Relaxed structures: Si0.8125Ge0.1875/Ge on Si(110)

Each layer is strained to the substrate's lattice, and an alloy is one quasirandom cell.

A superlattice of the two layers (Ge76Si52), relaxed in r2SCAN:
128
Lattice="7.682 0 0 0 10.864 0 0 0 31.8399" pbc="T T T"
Si 1.915 4.088 0.988
Si 5.767 4.08 0.988
Si 3.845 5.404 0.99
Si 7.678 5.416 0.986
Si 1.916 9.535 0.96
Si 5.766 9.515 0.987
Si 3.845 10.84 0.972
Si 7.678 10.863 0.995
Si 0 1.375 2.903
Ge 3.841 1.375 2.908
Si 1.896 2.745 2.906
Si 5.785 2.744 2.915
Si 3.868 6.761 2.896
Si 7.655 6.764 2.904
Ge 1.923 8.122 2.874
Si 5.759 8.123 2.873
Si 7.674 0.02 4.816
Si 1.92 4.109 4.818
Si 3.848 5.446 4.842
Ge 5.761 9.483 4.836
Si 3.85 0.022 4.868
Si 5.761 4.082 4.852
Si 7.674 5.444 4.852
Ge 1.921 9.513 4.867
Ge 7.652 1.349 6.784
Si 3.869 1.351 6.79
Ge 1.945 2.747 6.78
Si 5.738 2.745 6.786
Si 0 6.78 6.792
Si 3.841 6.78 6.79
Si 1.917 8.129 6.808
Si 5.765 8.127 6.805
Si 1.919 4.101 8.741
Si 5.761 4.076 8.717
Si 3.847 5.43 8.722
Si 7.674 5.431 8.716
Si 1.921 9.514 8.697
Si 5.762 9.489 8.72
Si 3.848 10.849 8.698
Si 7.676 10.848 8.74
Si -0.001 1.367 10.646
Si 3.869 6.765 10.646
Si 7.654 6.766 10.648
Ge 1.925 8.129 10.636
Si 5.758 8.128 10.63
Ge 3.841 1.367 10.653
Si 1.897 2.744 10.65
Si 5.785 2.742 10.652
Si 3.851 0.021 12.62
Si 7.673 0.022 12.566
Si 1.919 4.11 12.56
Si 5.762 4.08 12.59
Si 3.849 5.437 12.581
Si 7.673 5.44 12.591
Ge 1.92 9.521 12.628
Ge 5.763 9.489 12.589
Si 3.868 1.365 14.525
Ge 7.653 1.365 14.519
Ge 1.947 2.739 14.51
Si 5.737 2.74 14.517
Si 0 6.787 14.52
Si 3.841 6.788 14.511
Si 1.919 8.113 14.548
Si 5.763 8.113 14.539
Ge 3.845 0.031 16.502
Ge 7.679 0.007 16.528
Ge 5.755 4.045 16.508
Ge 1.925 4.064 16.537
Ge 3.845 5.484 16.513
Ge 7.677 5.471 16.509
Ge 5.756 9.45 16.514
Ge 1.927 9.457 16.514
Ge -0.001 1.324 18.566
Ge 3.842 1.323 18.56
Ge 1.922 2.74 18.569
Ge 5.761 2.741 18.558
Ge 3.842 6.764 18.574
Ge 7.681 6.763 18.566
Ge 1.922 8.177 18.574
Ge 5.76 8.177 18.578
Ge 0 0.029 20.618
Ge 3.841 0.027 20.612
Ge 1.92 4.041 20.616
Ge 5.762 4.042 20.608
Ge 0.001 5.455 20.61
Ge 3.841 5.453 20.613
Ge 1.92 9.48 20.617
Ge 5.762 9.482 20.619
Ge 0 1.332 22.663
Ge 3.841 1.331 22.657
Ge 1.921 2.741 22.663
Ge 5.762 2.742 22.657
Ge 0 6.761 22.656
Ge 3.841 6.76 22.658
Ge 1.921 8.172 22.658
Ge 5.762 8.172 22.66
Ge 0 0.025 24.706
Ge 3.842 0.025 24.702
Ge 1.921 4.047 24.706
Ge 5.762 4.047 24.703
Ge 0 5.457 24.703
Ge 3.841 5.457 24.705
Ge 1.921 9.478 24.701
Ge 5.762 9.477 24.705
Ge 3.841 1.331 26.746
Ge 0 6.76 26.749
Ge 1.921 8.172 26.743
Ge 5.762 8.172 26.749
Ge 0 1.331 26.751
Ge 1.921 2.742 26.751
Ge 5.761 2.743 26.75
Ge 3.841 6.761 26.751
Ge 0.001 0.026 28.795
Ge 3.84 0.028 28.79
Ge 1.922 4.042 28.8
Ge 5.761 4.046 28.798
Ge 0.001 5.459 28.798
Ge 3.84 5.462 28.801
Ge 1.921 9.474 28.786
Ge 5.761 9.476 28.793
Ge 3.843 1.319 30.846
Ge 1.919 8.185 30.841
Ge 5.763 8.185 30.849
Ge 7.681 1.319 30.85
Ge 1.92 2.748 30.855
Ge 5.762 2.748 30.851
Ge 0 6.754 30.852
Ge 3.841 6.754 30.86
